Relaxed structures: Ni3Al4 with Cu on 2 of 24 Ni sites and Bi on 13 of 32 Al sites

The cell and atoms relaxed within their starting symmetry. The learned potential PET-MAD chose the sites of any additives.

The crystal (Al19Bi13Cu2Ni22), relaxed in r2SCAN:
56
Lattice="11.0712 -1.2013 -0.2916 -4.9592 11.2993 0.3283 -3.2705 -4.8859 8.0172" pbc="T T T"
Ni 2.232 0.312 0.12
Bi 3.455 5.293 0.176
Bi 1.482 2.79 0.382
Ni -4.247 9.571 0.559
Bi -1.768 8.828 1.248
Ni 6.592 0.244 1.589
Al 4.06 0.159 1.739
Ni 8.13 2.439 1.742
Al 7.456 -2.009 1.755
Ni 10.003 -1.988 1.779
Al 0.884 6.962 1.817
Bi 5.472 2.779 1.914
Al -1.903 1.514 2.035
Al -0.591 4.124 2.021
Ni 1.707 4.769 2.137
Ni 3.306 7.075 2.133
Ni -1.366 6.409 2.174
Bi 6.055 6.713 2.222
Al 1.379 -0.391 2.271
Ni 3.295 -1.214 3.592
Al 5.783 -1.068 3.608
Al 7.441 1.136 3.695
Al 9.078 -3.022 3.787
Bi 1.486 2.499 3.804
Cu 4.554 1.003 4.02
Ni 0.165 5.55 3.98
Al -0.737 7.858 3.99
Ni 0.451 -1.595 4.123
Ni -1.286 2.936 4.098
Ni 1.715 7.905 4.078
Al -0.626 0.541 4.169
Bi -2.706 5.391 4.172
Bi 3.004 5.399 4.291
Ni 5.019 -2.277 5.583
Ni 6.493 0.299 5.626
Bi -0.126 -3.703 5.762
Bi -5.616 4.17 5.899
Bi 2.353 -1.716 5.982
Al -0.482 4.339 6.007
Al 0.842 6.694 6.034
Ni -1.207 -0.789 6.091
Al -3.676 -0.732 6.051
Ni 0.149 2.007 6.068
Ni -2.818 -2.93 6.166
Al -2.166 1.433 6.34
Cu -2.996 3.648 6.25
Bi 2.858 1.512 6.54
Al 4.031 -3.538 7.574
Al 7.543 -5.678 7.671
Ni 6.439 -3.355 7.696
Ni 5.1 -5.768 7.793
Ni 1.619 -3.749 7.758
Bi 5.302 -0.659 7.757
Ni -1.253 3.149 7.986
Al 1.116 3.298 8.06
Al -2.435 5.303 8.063
